Relaxed point defects in Lu2SeS2 (Immm)

Each is one defect in a periodic cell, named by the atoms that it adds and removes. Nearby atoms may have rearranged, and its site needn't be the most stable one. Unless it was free, the lattice is the bulk crystal's, which may come from another functional.

Cl in place of one S atom (ClLu40S39Se20, charge +1), relaxed in r2SCAN+rVV10:
100
Lattice="-7.8145 0 -12.2568 -7.8145 0 12.2568 -1.9536 13.158 6.1284" pbc="T T T"
Lu -7.893 0.001 -10.35
S -7.765 2.61 -9.902
S -9.752 0.001 -8.474
Cl -5.86 0 -8.418
Lu -9.763 2.633 -8.122
Se -7.806 2.578 -6.13
Se -7.81 7.904 -6.132
Lu -9.774 7.895 -4.159
Lu -9.773 2.635 -4.142
Lu -5.858 2.63 -4.129
S -9.765 0.001 -3.807
S -9.757 5.265 -3.807
S -5.862 5.26 -3.813
S -9.718 10.549 -3.773
S -11.722 2.637 -2.334
S -7.817 2.615 -2.332
S -3.905 2.63 -2.33
S -11.711 7.902 -2.337
S -7.814 7.856 -2.329
Lu -11.721 0.012 -2.015
Lu -3.916 -0.001 -2.013
Lu -7.807 5.226 -1.99
Lu -11.72 5.27 -2
Lu -3.909 5.264 -1.997
Lu -11.716 10.527 -1.992
Lu -7.811 10.387 -1.942
Se -13.674 0.002 0.024
Se -9.755 0.001 -0.016
Se -5.861 -0.001 -0.009
Se -1.965 0.002 -0.017
Se -9.768 5.241 -0.007
Se -13.673 5.259 -0.008
Se -5.859 5.263 -0.006
Se -13.67 10.532 -0.007
Se -9.759 10.578 0
Se -5.863 10.574 0.001
Lu -11.644 -0.001 1.91
Lu -7.797 -0.001 1.992
Lu -3.927 0.001 1.991
Lu -15.636 5.265 1.965
Lu -11.717 5.265 1.967
Lu -7.815 5.259 1.982
Lu -3.906 5.263 1.981
Lu -11.725 10.526 1.985
Lu -7.81 10.517 2.005
Lu -3.9 10.525 1.993
S -7.817 2.627 2.325
S -3.898 2.629 2.324
S -15.62 7.895 2.319
S -11.718 7.894 2.32
S -7.812 7.891 2.32
S -3.902 7.894 2.322
S -7.812 13.152 2.312
S -11.761 2.609 2.354
S -9.785 -0.001 3.785
S -5.861 0 3.807
S -13.675 5.302 3.796
S -9.779 5.256 3.789
S -5.86 5.263 3.792
S -1.943 5.259 3.79
S -13.679 10.543 3.792
S -9.773 10.52 3.798
S -5.856 10.526 3.803
Lu -9.765 2.631 4.137
Lu -5.858 2.637 4.134
Lu -13.671 7.931 4.134
Lu -9.762 7.885 4.135
Lu -5.857 7.89 4.135
Lu -1.944 7.892 4.13
Lu -9.756 13.144 4.117
Lu -13.669 2.769 4.185
Se -11.722 2.579 6.129
Se -7.815 2.629 6.123
Se -3.901 2.63 6.121
Se -11.722 7.915 6.123
Se -7.812 7.891 6.123
Se -3.901 7.911 6.121
Lu -9.758 2.635 8.12
Lu -5.858 2.642 8.106
Lu -13.666 7.892 8.102
Lu -9.766 7.897 8.111
Lu -5.858 7.9 8.11
S -9.769 5.264 8.449
S -5.855 5.269 8.447
S -9.764 0.001 8.452
S -5.858 0.004 8.451
S -13.717 10.546 8.484
S -9.771 10.529 8.454
S -5.851 10.531 8.454
S -7.806 2.632 9.926
S -11.729 7.898 9.921
S -7.813 7.895 9.921
Lu -7.809 0.002 10.244
Lu -7.81 5.265 10.257
Lu -11.72 10.523 10.266
Lu -7.811 10.52 10.261
Se -9.767 5.247 12.247
Se -9.771 10.532 12.25
Lu -7.819 10.526 14.231
S -9.761 10.528 16.055

Cl in place of one S atom (ClLu20S19Se10, atomic moments summing to 0.5 μB), relaxed in HSE06:
50
Lattice="-3.9073 10.5264 0 -5.8609 -7.8948 -6.1284 -9.7681 -2.6316 6.1284" pbc="T T T"
Lu -9.831 2.619 -4.263
Lu -5.859 -2.628 -4.173
Lu -9.763 -2.637 -4.145
S -9.757 -5.266 -3.814
S -5.821 -5.282 -3.783
S -9.714 0.011 -3.788
S -5.913 0.017 -3.783
S -11.691 2.616 -2.357
S -11.712 -7.896 -2.325
S -7.795 -2.679 -2.326
S -11.699 -2.638 -2.324
S -3.913 -2.591 -2.334
Cl -7.81 2.635 -2.299
Lu -11.714 -5.275 -2.003
Lu -7.81 -5.31 -1.995
Lu -15.635 0.006 -1.98
Lu -11.703 -0.004 -1.986
Lu -3.923 0.046 -1.983
Lu -7.818 5.398 -1.951
Lu -7.816 -0.131 -1.924
Se -13.674 -5.253 -0.009
Se -9.759 -5.282 -0.005
Se -17.582 0.004 0.003
Se -13.649 0.005 -0.031
Se -9.758 0.039 -0.002
Se -5.867 0.045 -0.005
Se -1.977 0.003 -0.029
Se -9.759 5.216 0.002
Se -5.863 5.238 -0.001
Lu -15.559 -0.004 1.865
Lu -11.708 -5.249 1.974
Lu -11.708 -0.003 1.963
Lu -7.809 -0.006 1.979
Lu -3.912 -0.013 1.964
Lu -11.719 5.269 2.001
Lu -7.812 5.266 2.015
S -11.729 -2.629 2.317
S -7.817 -2.635 2.313
S -15.68 2.62 2.345
S -11.73 2.636 2.31
S -7.812 2.634 2.318
S -7.81 7.889 2.317
S -13.697 0.018 3.771
S -9.768 0.002 3.801
S -13.68 5.261 3.805
S -9.767 5.26 3.816
Lu -9.766 -2.622 4.147
Lu -13.679 2.636 4.12
Lu -9.771 2.626 4.119
Se -11.725 2.614 6.119
